Relaxed point defects in Ca15Ge8SiO32 (P1)

Each is one defect in a periodic cell, named by the atoms that it adds and removes. Nearby atoms may have rearranged, and its site needn't be the most stable one. Unless it was free, the lattice is the bulk crystal's, which may come from another functional.

One Ge vacancy (Ca30Ge15O64Si2), relaxed in r2SCAN:
111
Lattice="10.4977 0.0003 0.0004 -0.0136 11.4033 0.0002 10.4399 11.3615 13.4664" pbc="T T T"
Ca 7.823 5.639 0.026
Ca 2.623 5.677 0.019
O 1.115 1.53 0.116
O 6.887 1.989 0.257
O 1.087 7.457 0.338
O 6.376 7.512 0.331
O 1.141 10.771 1.412
O 9.303 12.176 1.367
Ge 7.459 12.322 1.484
Ca 5.213 3.031 1.602
Ge 2.065 12.378 1.579
Ca 10.294 3.128 1.674
O 6.297 5.11 1.704
O 11.573 5.053 1.7
O 3.83 6.735 1.708
Ge 5.576 6.739 1.714
O 9.073 6.67 1.713
Ge 10.816 6.674 1.724
Ca 2.586 8.809 1.657
Ca 7.881 8.817 1.725
O 6.805 10.727 1.653
O 3.756 12.456 1.704
O 6.818 13.107 2.964
O 11.761 13.131 2.954
O 6.345 7.502 3.115
O 11.581 7.457 3.113
Ca 5.179 11.272 3.165
Ca 10.327 11.278 3.337
Ca 7.804 5.631 3.402
Ca 13.098 5.618 3.376
O 3.653 9.488 3.627
O 4.087 3.749 3.66
O 9.298 3.76 3.669
O 8.937 9.424 3.726
O 11.677 10.325 5.005
Ge 13.43 10.279 5.039
O 14.21 11.877 5.018
Ca 7.741 13.819 5.029
Ca 13.028 13.828 4.992
Ge 4.837 4.523 5.066
Ge 10.08 4.527 5.068
O 6.583 4.558 5.088
O 11.827 4.553 5.053
O 4.097 6.15 5.066
O 9.34 6.151 5.077
Ca 5.215 8.168 5.079
Ca 10.482 8.152 5.087
Ge 8.147 10.233 5.098
O 6.407 10.283 5.051
O 8.918 11.849 5.05
O 14.175 9.497 6.444
O 8.929 9.506 6.512
O 9.291 15.162 6.459
O 14.542 15.162 6.461
Ca 10.44 11.36 6.749
Ca 15.686 11.341 6.776
Ca 7.811 17.064 6.773
Ca 13.062 17.051 6.751
O 11.959 13.21 7.007
O 6.347 7.55 7.066
O 11.593 7.538 7.057
O 6.706 13.183 7.077
O 11.971 10.852 8.428
Ge 12.743 12.468 8.413
Ca 10.404 14.548 8.429
Ca 15.677 14.535 8.444
O 11.544 16.549 8.441
Ge 10.805 18.173 8.447
O 14.303 18.154 8.439
Ca 7.864 8.887 8.545
Ca 13.141 8.885 8.504
O 6.657 10.817 8.536
Ge 7.445 12.41 8.489
O 9.199 12.366 8.513
O 14.481 12.416 8.497
O 16.789 16.565 8.462
O 9.058 18.158 8.469
Ge 16.049 18.192 8.461
O 11.945 13.266 9.784
O 11.588 18.94 9.843
O 17.215 13.22 9.886
O 16.787 18.977 9.869
Ca 13.085 17.07 10.118
Ca 18.286 17.101 10.149
Ca 10.582 11.394 10.157
Ca 15.729 11.429 10.44
O 9.307 15.248 10.394
O 14.547 15.199 10.401
O 9.113 9.597 10.608
O 13.976 9.632 10.605
O 17.323 10.288 11.829
Ca 13.03 13.848 11.759
Ca 18.33 13.884 11.806
Ge 10.079 16.02 11.787
O 11.822 16.013 11.795
Ge 15.315 15.965 11.803
O 17.06 15.968 11.796
O 9.323 17.639 11.82
O 14.596 17.599 11.817
Ca 10.601 19.571 11.837
Si 18.908 10.316 11.895
O 13.99 11.858 11.895
Ca 15.664 19.71 11.942
Si 13.392 10.357 11.983
O 19.714 11.839 12.039
O 11.67 10.476 12.086
O 14.506 15.184 13.178
O 19.808 15.23 13.17
O 13.923 20.811 13.172
O 19.733 21.157 13.276
Ge 20.912 22.713 13.461
